Relaxed structures from a DFT study of the reaction Si-O + H2 → Si-H + H-O of one molecule with one Si-O bond in organosilicate glass (SiCOH) with CH2 as a quarter of its bridges (modelled as Si32C16O48H32)

They can include metastable forms, forms that only their symmetry keeps from distorting, and reference structures, such as a clean host or a free molecule. Many lattices were held, and may come from another functional. Learned potentials proposed many of the starting structures, and made any amorphous part.

A cell of the film with the gas or its products, at a minimum along the reaction's path (16 C, 34 H, 48 O and 32 Si atoms), relaxed in r2SCAN+rVV10:
130
Lattice="12.08 0.0068 0.0927 0.0092 11.5785 -0.2185 0.0942 -0.2168 11.8765" pbc="T T T"
O 8.801 7.159 0.008
H 5.201 9.177 0.149
O 8.533 0.642 0.154
H 5.931 9.024 0.178
H 10.294 3.978 0.322
O 2.393 2.061 0.354
C 6.639 5.441 0.436
H 1.275 9.559 0.362
Si 8.496 5.653 0.629
H 3.867 6.693 0.73
O 11.202 8.01 0.698
Si 3.266 0.845 0.987
Si 1.52 3.291 0.96
O 4.736 1.363 1.362
C 1.464 9.33 1.409
H 2.493 8.962 1.487
Si 11.408 1.465 1.646
Si 8.273 1.04 1.718
O 7.154 2.238 1.696
O 1.085 6.548 1.805
C 4.013 6.469 1.798
Si 0.269 7.975 1.783
O 0.322 2.71 1.877
O 2.424 4.226 1.878
H 6.868 10.681 1.869
Si 5.551 5.405 1.957
O 11.996 0.07 2.231
O 2.556 0.291 2.337
Si 5.662 2.3 2.347
O 5.183 3.844 2.291
H 4.24 7.429 2.283
C 9.799 1.787 2.442
Si 2.41 5.761 2.375
C 9.112 5.803 2.399
H 9.678 6.743 2.395
Si 1.288 10.883 2.364
H 9.629 2.87 2.459
C 7.613 11.196 2.496
H 9.848 5.025 2.643
H 8.412 10.464 2.685
O 6.375 6.023 3.239
H 10.697 8.924 3.449
H 9.896 1.477 3.493
C 11.588 8.286 3.551
Si 7.9 5.871 3.8
O 2.275 5.625 3.991
H 11.267 7.344 4.015
O 1.182 10.568 3.957
C 5.678 1.602 4.058
H 4.828 10.199 4.104
Si 6.76 0.084 4.32
H 4.654 1.38 4.388
O 2.115 8.188 4.548
O 8.052 4.428 4.585
Si 0.748 9.119 4.577
H 6.249 9.284 4.559
H 6.043 2.398 4.722
H 7.947 8.202 4.654
C 5.731 10.235 4.739
C 8.192 7.216 5.064
Si 2.216 6.689 5.182
H 9.279 7.24 5.254
O 7.975 0.383 5.418
Si 8.349 4.143 6.148
O 0.893 6.487 6.105
O 3.522 6.512 6.097
H 0.56 1.87 6.215
C 0.178 9.259 6.327
H 0.811 3.606 6.428
O 9.96 4.031 6.4
H 11.245 9.685 6.457
Si 5.087 10.239 6.463
O 7.677 2.731 6.576
Si 8.359 1.26 6.716
O 4.068 8.998 6.737
Si 7.481 6.916 6.767
O 4.264 0.05 6.94
O 9.965 1.474 6.893
C 0.429 2.701 6.92
O 5.888 7.143 6.915
H 0.847 9.951 6.858
O 7.702 5.317 7.032
Si 4.341 7.447 7.124
Si 0.265 7.594 7.138
Si 10.7 2.889 7.315
O 10.894 7.022 7.606
O 6.228 10.149 7.647
H 8.556 8.92 7.652
O 7.859 0.581 8.075
C 8.302 7.94 8.072
O 2.895 1.829 8.227
Si 3.865 0.561 8.439
O 1.241 7.71 8.424
Si 1.409 2.432 8.461
O 3.824 7.153 8.64
Si 6.799 11.273 8.693
Si 9.769 7.124 8.772
O 10.357 3.232 8.889
H 7.565 8.12 8.864
O 3.031 10.929 8.921
H 10.607 10.39 8.99
O 1.682 3.896 9.11
H 9.963 0.446 9.168
O 9.3 5.642 9.238
H 5.785 1.859 9.275
C 5.412 0.837 9.43
O 0.588 1.444 9.461
Si 2.447 7.441 9.456
C 10.385 11.261 9.62
Si 10.214 4.494 9.925
O 7.635 10.545 9.891
O 10.476 7.907 10.02
O 11.668 5.237 10.068
Si 1.118 4.84 10.285
Si 2.513 10.379 10.341
O 2.053 6.17 10.393
O 2.661 8.764 10.372
Si 11.929 0.387 10.534
H 5.191 0.736 10.498
O 0.954 10.783 10.552
Si 9.002 10.812 10.777
H 8.871 3.196 11.514
O 3.423 11.025 11.53
O 1.067 3.983 11.638
C 9.532 4.072 11.584
Si 10.04 8.036 11.58
H 6.53 4.311 11.739
H 6.42 6.06 11.672
O 9.393 9.524 11.712
O 11.508 1.153 11.9

A cell of the film with the gas or its products, at a minimum along the reaction's path (16 C, 34 H, 48 O and 32 Si atoms), relaxed in r2SCAN+rVV10:
130
Lattice="12.08 0.0068 0.0927 0.0092 11.5785 -0.2185 0.0942 -0.2168 11.8765" pbc="T T T"
H 6.541 6.505 -0.035
O 11.391 1.389 0.081
O 10.075 9.698 0.244
O 2.409 2.015 0.318
O 9.071 7.184 0.31
H 1.649 9.329 0.329
O 8.676 0.401 0.358
H 10.455 4.058 0.442
C 6.789 5.572 0.492
O 11.638 7.615 0.556
Si 8.632 5.672 0.815
H 3.846 6.53 0.766
Si 3.379 0.831 0.873
Si 1.594 3.249 0.991
O 4.835 1.423 1.214
C 1.706 9.184 1.405
H 2.731 8.848 1.615
Si 11.516 1.389 1.702
O 7.299 2.098 1.781
C 4.084 6.366 1.829
Si 0.51 7.819 1.774
Si 8.393 0.883 1.891
O 0.389 2.675 1.907
O 2.574 4.066 1.952
Si 5.669 5.413 1.967
O 1.242 6.38 1.987
H 6.99 10.529 1.99
O 0.14 -0.004 2.077
O 2.766 0.176 2.229
Si 5.76 2.248 2.3
O 5.406 3.825 2.262
H 4.277 7.353 2.267
Si 1.492 10.778 2.295
Si 2.564 5.586 2.499
C 9.942 1.593 2.62
C 9.136 5.611 2.624
H 9.762 2.667 2.747
H 9.881 6.41 2.722
C 7.664 11.079 2.668
H 9.681 4.683 2.837
H 8.444 10.365 2.965
H 10.877 9.005 3.204
O 6.396 6.105 3.27
C 11.68 8.287 3.426
H 10.098 1.189 3.631
Si 7.85 5.814 3.943
H 11.229 7.412 3.911
H 4.77 10.063 3.93
O 1.389 10.455 3.894
C 5.587 1.512 3.99
O 2.424 5.421 4.113
H 4.534 1.273 4.189
Si 6.645 0.004 4.373
O 2.136 8.007 4.521
Si 0.839 9.037 4.508
H 6.149 9.202 4.602
H 5.86 2.303 4.702
O 7.718 4.373 4.743
C 5.578 10.136 4.676
H 8.05 8.126 4.806
Si 2.213 6.543 5.235
C 8.209 7.122 5.222
H 9.286 7.061 5.452
O 7.731 0.339 5.592
H 0.322 2.486 6.126
O 0.823 6.39 6.082
O 3.469 6.415 6.231
C 0.188 9.187 6.234
Si 7.962 4.126 6.32
H 11.256 9.618 6.305
Si 4.764 10.229 6.315
O 3.823 -0.015 6.59
O 9.564 4.105 6.589
O 7.361 2.679 6.746
O 3.808 8.969 6.702
H 0.282 4.128 6.768
H 0.827 9.883 6.797
Si 8.129 1.24 6.865
Si 7.371 6.922 6.878
O 5.822 7.395 6.866
O 9.725 1.525 6.981
C 0.06 3.079 7.01
Si 0.223 7.541 7.098
O 7.3 5.309 7.19
Si 4.257 7.476 7.151
Si 10.368 2.971 7.442
O 5.835 10.38 7.555
O 2.344 1.754 7.716
O 10.846 7.038 7.656
H 8.377 8.91 7.842
Si 3.46 0.66 8.027
H 5.314 2.221 8.153
C 8.218 7.886 8.206
O 7.694 0.54 8.261
Si 1.127 2.548 8.4
O 1.238 7.656 8.352
O 3.837 7.188 8.694
Si 6.234 0.03 8.771
C 4.977 1.374 8.763
O 2.913 11.046 8.777
Si 9.745 7.13 8.862
O 10.066 3.191 9.039
H 7.518 7.959 9.047
H 10.597 10.37 9.05
O 1.762 3.829 9.19
O 0.383 1.549 9.45
O 9.285 5.659 9.373
Si 2.412 7.464 9.434
H 9.736 0.33 9.453
H 4.799 1.738 9.782
C 10.361 11.169 9.762
H 6.339 11.09 9.928
Si 10.167 4.474 10.047
O 11.687 5.091 10.04
O 10.499 7.886 10.098
Si 2.506 10.476 10.226
Si 1.153 4.815 10.323
O 2.592 8.854 10.253
O 2.017 6.199 10.384
H 7.283 9.999 10.35
Si 11.877 0.435 10.566
O 0.987 10.914 10.559
O 8.07 9.564 10.706
Si 9.326 10.507 11.153
O 3.532 11.072 11.348
O 1.166 4.037 11.728
H 6.671 4.539 11.665
Si 10.381 7.916 11.722
H 9 3.202 11.777
C 9.637 4.098 11.762

A cell of the film after the reaction (16 C, 34 H, 48 O and 32 Si atoms), relaxed in r2SCAN+rVV10:
130
Lattice="12.08 0.0068 0.0927 0.0092 11.5785 -0.2185 0.0942 -0.2168 11.8765" pbc="T T T"
H 6.528 6.464 -0.055
O 11.399 1.383 0.092
O 10.074 9.691 0.247
O 2.399 2.013 0.326
O 9.034 7.189 0.293
H 1.452 9.409 0.309
O 8.685 0.405 0.365
H 10.464 4.073 0.444
C 6.784 5.546 0.493
O 11.6 7.58 0.577
Si 8.626 5.671 0.809
H 3.852 6.531 0.769
Si 3.372 0.832 0.88
Si 1.59 3.254 0.995
O 4.825 1.427 1.223
H 2.687 8.877 1.431
C 1.643 9.209 1.362
Si 11.51 1.402 1.714
O 7.29 2.099 1.783
C 4.088 6.37 1.833
Si 0.492 7.816 1.775
Si 8.391 0.89 1.894
O 0.383 2.689 1.913
O 2.575 4.072 1.949
Si 5.669 5.409 1.974
O 1.252 6.393 1.985
H 7.004 10.524 1.987
O 0.127 0.014 2.111
O 2.759 0.17 2.233
Si 5.754 2.248 2.308
O 5.399 3.825 2.28
H 4.278 7.358 2.27
Si 1.48 10.781 2.302
Si 2.567 5.591 2.499
C 9.932 1.615 2.623
C 9.141 5.634 2.616
H 9.746 2.69 2.735
H 9.86 6.458 2.701
C 7.67 11.079 2.668
H 9.719 4.727 2.835
H 8.456 10.372 2.968
H 10.875 8.998 3.225
O 6.401 6.105 3.271
C 11.68 8.279 3.438
H 10.087 1.225 3.638
Si 7.859 5.82 3.94
H 11.234 7.403 3.924
H 4.769 10.063 3.926
O 1.395 10.445 3.898
C 5.588 1.507 3.996
O 2.424 5.419 4.113
H 4.536 1.27 4.201
Si 6.647 -0.001 4.372
O 2.142 8.003 4.526
Si 0.844 9.029 4.513
H 6.147 9.196 4.593
H 5.866 2.298 4.707
O 7.74 4.376 4.735
C 5.578 10.131 4.672
H 8.053 8.131 4.809
Si 2.218 6.538 5.239
C 8.213 7.126 5.222
H 9.29 7.066 5.452
O 7.735 0.332 5.59
H 0.332 2.483 6.134
O 0.831 6.386 6.09
O 3.476 6.409 6.233
C 0.195 9.184 6.24
Si 7.974 4.125 6.313
H 11.263 9.614 6.311
Si 4.766 10.223 6.312
O 3.822 -0.024 6.59
O 9.575 4.102 6.587
O 7.37 2.677 6.734
O 3.814 8.962 6.701
H 0.288 4.124 6.775
H 0.835 9.878 6.801
Si 8.136 1.238 6.859
Si 7.377 6.919 6.878
O 5.827 7.389 6.87
O 9.732 1.522 6.977
C 0.068 3.076 7.017
Si 0.23 7.539 7.103
O 7.309 5.305 7.184
Si 4.262 7.47 7.153
Si 10.374 2.967 7.443
O 5.844 10.378 7.545
O 2.344 1.742 7.723
O 10.852 7.036 7.66
H 8.381 8.907 7.842
Si 3.465 0.652 8.028
H 5.318 2.214 8.136
C 8.222 7.884 8.208
O 7.701 0.541 8.257
Si 1.133 2.544 8.408
O 1.243 7.658 8.359
O 3.841 7.183 8.696
Si 6.241 0.027 8.762
C 4.985 1.371 8.753
O 2.926 11.039 8.783
Si 9.749 7.126 8.863
O 10.065 3.183 9.04
H 7.522 7.957 9.049
H 10.605 10.367 9.061
O 1.776 3.824 9.195
O 9.29 5.653 9.37
Si 2.418 7.462 9.439
H 9.741 0.327 9.456
O 0.386 1.553 9.462
H 4.814 1.74 9.771
C 10.366 11.168 9.77
H 6.344 11.082 9.917
Si 10.171 4.469 10.044
O 11.693 5.082 10.026
O 10.501 7.88 10.102
Si 2.513 10.47 10.232
Si 1.157 4.812 10.322
O 2.602 8.849 10.261
H 7.293 10 10.338
O 2.019 6.197 10.387
Si 11.881 0.435 10.573
O 0.99 10.909 10.554
O 8.071 9.567 10.715
Si 9.33 10.509 11.16
O 3.531 11.073 11.356
O 1.162 4.039 11.729
H 6.671 4.495 11.687
Si 10.363 7.907 11.724
H 9.015 3.2 11.782
C 9.645 4.101 11.762

A cell of the film with the gas or its products, at a minimum along the reaction's path (16 C, 34 H, 48 O and 32 Si atoms), relaxed in r2SCAN+rVV10:
130
Lattice="11.7516 0.0653 0.281 0.067 12.158 -0.0849 0.2799 -0.0834 11.991" pbc="T T T"
Si 5.583 5.668 0.129
H 5.034 3.298 0.164
O 7.187 5.958 0.247
H 4.785 7.984 0.201
C 4.561 11.661 0.253
H 5.154 0.376 0.422
Si 2.764 6.598 0.576
O 1.979 0.638 0.687
C 4.538 7.072 0.761
Si 8.088 7.173 0.84
C 5.169 4.046 0.958
O 7.245 10.383 0.955
Si 1.659 2.166 1.115
O 1.686 7.679 1.172
O 0.156 10.854 1.179
O 2.626 5.238 1.486
H 6.025 3.716 1.562
O 9.386 6.593 1.615
Si 10.296 11.093 1.601
O 0.232 2.186 1.841
H 4.716 7.279 1.821
H 9.338 1.227 1.866
O 7.135 7.949 1.929
Si 3.663 4.113 2.038
Si 4.235 11.022 1.963
O 2.831 2.712 2.095
O 2.699 10.541 2.084
Si 6.735 9.493 2.215
O 5.149 9.713 2.343
O 9.772 9.783 2.451
Si 1.14 10.717 2.495
C 9.8 0.521 2.569
Si 1.125 7.768 2.698
Si 10.018 6.478 3.114
O 11.592 6.864 3.117
O 0.715 9.272 3.134
O 4.613 12.155 3.065
H 9.042 0.298 3.333
Si 11.291 1.366 3.338
O 4.139 4.457 3.561
O 9.855 4.923 3.572
O 7.473 9.885 3.613
C 0.735 -0.009 3.689
O 2.347 7.318 3.661
Si 9.034 9.404 3.85
H 1.675 0.485 3.969
C 9.116 7.607 4.269
H 8.085 7.238 4.355
H 0.388 11.773 4.551
Si 4.655 0.513 4.675
O 4.222 2.08 4.684
H 0.387 2.741 4.66
C 11.079 2.544 4.771
Si 4.713 3.6 4.809
O 6.341 3.639 4.843
H 4.944 6.869 4.77
H 7.1 0.779 5.011
Si 10.139 4.12 4.961
O 9.656 10.302 5.049
Si 2.571 7.068 5.242
H 9.592 7.482 5.252
H 6.571 11.364 5.444
C 6.279 0.281 5.543
O 3.592 11.907 5.502
H 10.803 1.937 5.646
O 1.799 5.678 5.598
O 8.756 3.796 5.737
C 4.355 7.029 5.685
O 10.945 5.192 5.907
H 4.638 8.012 6.081
O 1.85 8.248 6.114
Si 7.217 3.878 6.228
O 4.249 4.262 6.214
H 7.15 6.358 6.411
Si 0.535 5.266 6.523
Si 10.06 10.14 6.61
O 11.063 8.889 6.836
Si 4.833 5.67 6.85
O 2.006 1.431 6.955
C 6.697 5.518 6.954
H 7.669 9.836 7.008
O 10.871 11.505 6.977
Si 3.181 0.321 7.071
O 0.872 3.807 7.119
Si 0.683 8.269 7.241
Si 6.147 0.933 7.304
C 6.923 2.597 7.549
O 4.542 0.985 7.658
C 8.546 9.924 7.663
Si 0.965 2.362 7.768
C 0.35 6.552 7.84
O 2.746 11.263 7.909
H 7.912 2.408 7.996
H 7.042 5.577 7.994
O 11.242 1.738 8.057
H 8.632 8.966 8.189
H 6.332 3.071 8.349
O 4.109 5.848 8.304
O 6.896 12.091 8.334
Si 10.873 0.213 8.436
O 1.171 9.244 8.447
H 1.108 6.316 8.599
H 11.123 6.554 8.612
Si 8.185 11.286 8.881
Si 1.657 10.705 8.975
O 0.358 11.704 9.021
O 9.406 0.137 9.113
O 1.422 2.502 9.298
H 10.4 9.331 9.508
O 3.705 3.701 9.836
Si 4.007 5.303 9.83
H 10.669 9.899 9.901
Si 2.653 2.581 10.319
H 2.54 7.199 10.307
O 3.4 1.144 10.433
O 7.886 10.711 10.374
O 5.476 5.49 10.52
H 3.201 9.793 10.547
H 8.361 7.919 10.559
C 2.435 10.579 10.632
H 1.725 5.679 10.679
C 2.683 6.209 10.767
H 9.944 8.096 11.303
H 1.694 10.21 11.354
Si 3.262 12.056 11.412
C 8.872 8.244 11.475
O 1.991 2.979 11.749
Si 8.562 10.064 11.705
H 5.393 10.841 11.651
O 9.925 10.873 12.1

A cell of the film after the reaction (16 C, 34 H, 48 O and 32 Si atoms), relaxed in r2SCAN+rVV10:
130
Lattice="11.7516 0.0653 0.281 0.067 12.158 -0.0849 0.2799 -0.0834 11.991" pbc="T T T"
H 4.725 3.133 0.178
Si 5.557 5.421 0.242
C 4.596 11.73 0.181
H 4.929 7.788 0.281
O 9.75 11.968 0.312
H 5.132 0.483 0.381
O 7.157 5.565 0.546
Si 2.813 6.575 0.614
O 2.031 0.665 0.668
O 7.432 10.163 0.715
C 4.606 6.903 0.845
Si 7.997 6.937 0.789
C 4.981 3.825 0.992
Si 1.586 2.155 1.104
O 1.82 7.742 1.191
O 0.172 11.067 1.25
O 2.555 5.234 1.529
O 9.442 6.608 1.456
H 5.809 3.372 1.553
Si 10.322 11.413 1.734
O 0.123 2.104 1.751
H 4.783 7.108 1.906
O 7.151 7.845 1.866
Si 4.279 11.026 1.867
Si 6.816 9.427 2.027
O 2.739 10.546 2.004
Si 3.529 4.065 2.107
O 5.235 9.721 2.122
O 2.618 2.723 2.219
O 9.796 9.945 2.283
H 9.133 1.285 2.545
Si 1.208 10.808 2.497
Si 1.178 7.84 2.685
C 9.82 0.583 3.032
Si 10.069 6.534 2.97
O 11.635 6.941 2.99
O 4.606 12.109 3.033
O 0.757 9.349 3.1
O 7.511 9.904 3.422
Si 11.395 1.452 3.452
O 9.925 4.998 3.5
O 4.071 4.438 3.6
C 0.907 0.092 3.721
O 2.322 7.359 3.727
Si 9.085 9.481 3.676
H 9.355 0.2 3.943
H 1.863 0.603 3.887
C 9.175 7.685 4.098
H 8.143 7.328 4.212
H 0.605 3.073 4.523
Si 4.626 0.472 4.641
H 0.667 11.896 4.631
O 4.22 2.047 4.652
H 4.952 6.762 4.746
C 11.322 2.757 4.764
Si 4.711 3.565 4.808
O 6.34 3.605 4.778
H 7.063 0.706 4.913
Si 10.202 4.211 4.901
O 9.691 10.33 4.929
H 9.674 7.57 5.069
Si 2.596 7.048 5.29
H 6.536 11.299 5.374
C 6.254 0.217 5.47
O 3.55 11.911 5.493
O 8.803 3.748 5.581
O 1.78 5.679 5.642
H 11.171 2.21 5.707
C 4.395 6.953 5.676
O 10.892 5.308 5.915
H 4.71 7.94 6.039
Si 7.276 3.816 6.129
O 4.295 4.203 6.243
O 1.973 8.228 6.237
H 7.216 6.29 6.329
Si 0.482 5.308 6.547
Si 10.129 10.121 6.474
O 11.169 8.891 6.643
C 6.779 5.451 6.887
Si 4.91 5.613 6.853
H 7.775 9.608 6.9
O 10.917 11.479 6.93
O 2.019 1.508 6.973
Si 3.155 0.349 7.06
Si 6.152 0.874 7.22
O 0.759 3.839 7.152
Si 0.692 8.29 7.229
C 7.007 2.508 7.44
C 8.644 9.826 7.535
O 4.555 0.959 7.621
H 8.012 2.26 7.818
Si 0.917 2.385 7.774
H 7.161 5.51 7.915
C 0.302 6.598 7.856
O 2.649 11.311 7.892
O 11.216 1.706 8.026
H 8.83 8.912 8.115
O 6.889 11.98 8.202
H 6.501 2.997 8.287
O 4.264 5.827 8.339
Si 10.841 0.179 8.396
O 1.04 9.296 8.457
H 1.026 6.364 8.647
H 11.055 6.628 8.589
Si 8.17 11.163 8.734
O 9.366 0.039 9.047
Si 1.593 10.735 8.983
O 1.336 2.524 9.317
O 12.024 11.777 9.357
O 3.651 3.701 9.794
Si 4.077 5.271 9.854
O 7.806 10.479 10.156
Si 2.601 2.595 10.302
H 2.691 7.234 10.344
O 3.346 1.156 10.367
H 9.086 7.382 10.51
H 3.206 9.826 10.481
O 5.532 5.335 10.606
C 2.43 10.596 10.612
H 1.8 5.747 10.651
H 7.335 7.503 10.689
C 2.778 6.229 10.784
C 8.292 7.764 11.165
Si 8.492 9.597 11.347
H 9.954 9.769 11.316
H 1.732 10.199 11.363
Si 3.272 12.081 11.367
H 10.574 11.765 11.514
H 5.479 10.959 11.569
O 1.991 2.989 11.757

A cell of the film with the gas or its products, at a minimum along the reaction's path (16 C, 34 H, 48 O and 32 Si atoms), relaxed in r2SCAN+rVV10:
130
Lattice="11.8382 0.1619 0.2626 0.1612 11.999 0.07 0.2624 0.0721 12.0268" pbc="T T T"
O 8.082 4.084 0.457
H 9.847 10.045 0.733
O 4.788 1.43 0.803
H 1.37 0.897 0.889
O 8.351 6.624 0.926
O 2.394 9.789 0.966
H 7.434 11.529 1.045
H 4.092 3.867 1.366
Si 5.903 9.697 1.547
Si 8.047 5.194 1.643
Si 8.541 8.122 1.556
H 7.268 2.497 1.708
C 6.693 11.346 1.832
O 7.052 8.632 1.971
Si 5.601 0.898 2.126
H 1.073 4.855 2.147
O 6.59 5.136 2.346
C 4.06 4.069 2.444
H 10.288 4.816 2.464
H 3.887 5.155 2.545
H 2.456 7.359 2.476
O 4.592 9.496 2.479
Si 2.974 9.657 2.469
C 6.676 2.3 2.609
H 0.232 3.448 2.817
H 7.281 11.169 2.75
O 2.321 1.7 2.878
H 10.591 8.261 2.879
C 1.013 4.191 3.019
C 9.322 4.97 2.967
H 1.084 8.305 3.036
Si 5.804 3.881 3.106
C 9.544 8.038 3.132
C 2.169 8.174 3.158
O 2.563 11.033 3.225
Si 2.614 3.279 3.268
O 4.594 0.547 3.377
H 7.381 2.009 3.394
H 9.135 4.063 3.557
Si 2.997 0.44 3.685
H 9.217 8.854 3.792
Si 9.625 6.437 4.094
Si 0.603 5.156 4.533
O 11.165 6.304 4.632
O 2.999 3.289 4.863
O 1.882 6.067 4.932
Si 2.434 7.585 4.864
C 6.008 4.128 4.956
H 6.974 4.657 5.025
H 6.901 0.796 5.085
H 5.253 4.854 5.297
O 4.007 7.555 5.269
O 8.649 6.438 5.414
C 2.627 0.582 5.47
H 1.545 0.431 5.588
H 8.249 1.816 5.612
O 0.321 4.122 5.76
H 8.93 10.702 5.838
C 7.281 1.395 5.925
O 1.654 8.542 5.908
Si 3.11 2.232 6.1
O 6.462 7.649 6.12
H 3.277 11.766 6.077
Si 6.117 2.801 6.266
Si 4.938 7.988 6.506
O 4.635 2.222 6.638
Si 7.857 7.055 6.686
O 4.744 9.562 6.823
H 9.994 11.665 6.841
C 9.107 11.012 6.88
Si 0.984 3.964 7.224
O 11.133 9.049 7.226
Si 7.568 0.178 7.293
O 2.112 2.807 7.251
Si 0.879 8.917 7.264
O 8.66 8.262 7.386
O 6.716 3.464 7.633
H 10.662 6.534 7.586
O 6.299 11.453 7.633
O 1.668 5.358 7.7
O 1.295 10.436 7.67
O 7.548 5.943 7.822
H 10.43 5.862 7.81
O 4.509 7.198 7.844
Si 9.659 9.48 7.757
Si 5.042 10.568 8.063
O 3.701 11.43 8.329
O 1.251 7.845 8.432
O 11.639 3.765 8.53
Si 6.854 4.712 8.622
O 8.015 0.887 8.698
Si 2.168 11.157 8.846
Si 1.565 6.343 8.989
O 1.418 0.623 9.187
O 5.371 5.117 9.16
Si 4.553 6.502 9.298
H 3.84 2.239 9.415
O 9.802 9.662 9.376
O 5.369 9.774 9.421
O 3.012 6.303 9.755
O 7.744 4.299 9.897
Si 11.641 4.08 10.131
H 2.755 9.171 10.17
Si 7.647 0.729 10.26
H 11.184 6.45 10.274
C 2.115 10.05 10.301
C 12.104 5.864 10.412
O 5.318 7.398 10.408
O 7.597 8.785 10.378
H 1.085 9.685 10.417
O 6.051 0.737 10.48
Si 1.763 1.563 10.512
C 3.539 2.137 10.468
O 0.844 2.904 10.567
Si 5.995 8.854 10.581
O 10.177 3.768 10.701
Si 8.861 9.759 10.704
H 3.595 3.141 10.906
O 8.391 11.315 10.887
Si 8.625 3.554 11.02
O 8.3 1.963 11.079
H 0.587 5.849 11.188
Si 4.686 0.987 11.327
O 4.124 11.545 11.579
Si 2.613 10.959 11.803
H 0.322 0.225 11.971
C 1.394 0.463 11.971
H 10.557 8.6 12.006
O 5.718 9.43 12.05
C 9.689 9.224 12.276

A cell of the film with the gas or its products, at a minimum along the reaction's path (16 C, 34 H, 48 O and 32 Si atoms), relaxed in r2SCAN+rVV10:
130
Lattice="11.8382 0.1619 0.2626 0.1612 11.999 0.07 0.2624 0.0721 12.0268" pbc="T T T"
C 9.427 9.18 0.262
O 8.077 4.117 0.47
H 9.854 10.07 0.746
O 4.807 1.476 0.824
H 1.414 0.988 0.905
O 8.344 6.66 0.939
O 2.407 9.862 0.99
H 7.435 11.571 1.044
H 4.123 3.906 1.405
Si 8.543 8.156 1.572
Si 5.914 9.734 1.57
H 7.3 2.524 1.743
Si 8.062 5.226 1.659
C 6.704 11.384 1.84
O 7.061 8.671 2.003
Si 5.615 0.935 2.146
H 1.112 4.913 2.165
H 10.322 4.881 2.446
O 6.619 5.163 2.39
C 4.091 4.107 2.483
H 2.492 7.41 2.495
O 4.603 9.552 2.505
Si 2.985 9.715 2.492
C 6.701 2.325 2.639
H 3.928 5.195 2.584
H 7.304 11.208 2.749
H 0.259 3.512 2.831
O 2.337 1.753 2.909
H 10.609 8.283 2.865
C 1.042 4.251 3.038
C 9.359 5.01 2.962
Si 5.833 3.905 3.144
C 9.564 8.072 3.134
H 1.109 8.338 3.061
C 2.196 8.223 3.176
Si 2.636 3.33 3.3
O 2.571 11.084 3.257
O 4.606 0.588 3.398
H 7.395 2.021 3.428
H 9.197 4.095 3.547
Si 3.01 0.489 3.713
H 9.254 8.893 3.795
Si 9.643 6.474 4.098
Si 0.625 5.217 4.548
O 11.179 6.354 4.65
O 3.01 3.34 4.897
Si 2.469 7.639 4.885
C 6.045 4.134 4.995
O 1.9 6.128 4.955
H 6.795 0.756 5.134
H 7.03 4.628 5.063
H 5.317 4.885 5.343
O 4.043 7.587 5.29
O 8.652 6.473 5.406
C 2.626 0.633 5.496
H 1.542 0.482 5.596
H 8.194 1.75 5.56
O 0.339 4.183 5.775
C 7.239 1.362 5.937
O 1.701 8.61 5.926
H 8.894 10.666 5.856
Si 3.105 2.281 6.134
H 3.265 11.817 6.112
O 6.504 7.735 6.161
Si 6.118 2.799 6.299
H 9.816 3.687 6.385
Si 4.964 8.024 6.535
H 9.093 3.7 6.564
O 4.626 2.257 6.681
Si 7.883 7.074 6.697
H 9.982 11.649 6.811
O 4.723 9.588 6.866
C 9.099 10.992 6.888
Si 0.989 4.031 7.245
Si 7.574 0.168 7.315
O 2.106 2.863 7.28
Si 0.921 8.975 7.283
O 11.177 9.084 7.251
O 8.742 8.215 7.438
O 6.731 3.448 7.669
O 1.68 5.424 7.71
O 1.313 10.5 7.69
O 6.319 11.438 7.703
O 7.544 5.936 7.797
Si 9.693 9.48 7.78
O 4.555 7.203 7.86
Si 5.032 10.588 8.108
O 3.712 11.484 8.36
O 11.631 3.858 8.545
O 1.318 7.914 8.453
Si 6.871 4.718 8.632
O 8.042 0.902 8.701
Si 2.175 11.223 8.871
Si 1.599 6.404 9.005
O 1.437 0.695 9.206
O 5.392 5.121 9.182
Si 4.587 6.515 9.318
H 3.883 2.297 9.429
O 9.825 9.688 9.398
O 5.316 9.779 9.467
O 3.042 6.332 9.773
O 7.784 4.337 9.9
Si 11.659 4.158 10.148
H 11.193 6.525 10.222
H 2.732 9.235 10.202
Si 7.679 0.767 10.268
C 2.107 10.124 10.332
C 12.111 5.948 10.41
O 5.361 7.399 10.431
O 7.595 8.847 10.374
O 6.084 0.784 10.502
Si 1.796 1.64 10.523
C 3.578 2.195 10.48
H 1.071 9.778 10.454
O 0.89 2.991 10.561
Si 5.997 8.874 10.607
Si 8.872 9.798 10.716
O 10.212 3.83 10.752
H 3.643 3.198 10.92
O 8.422 11.357 10.906
Si 8.655 3.597 11.035
O 8.345 2.003 11.074
H 0.554 5.968 11.192
Si 4.715 1.037 11.343
O 4.149 11.596 11.592
Si 2.63 11.033 11.826
H 0.354 0.319 12.002
C 1.427 0.551 11.992
H 10.553 8.622 12.018
O 5.723 9.442 12.08
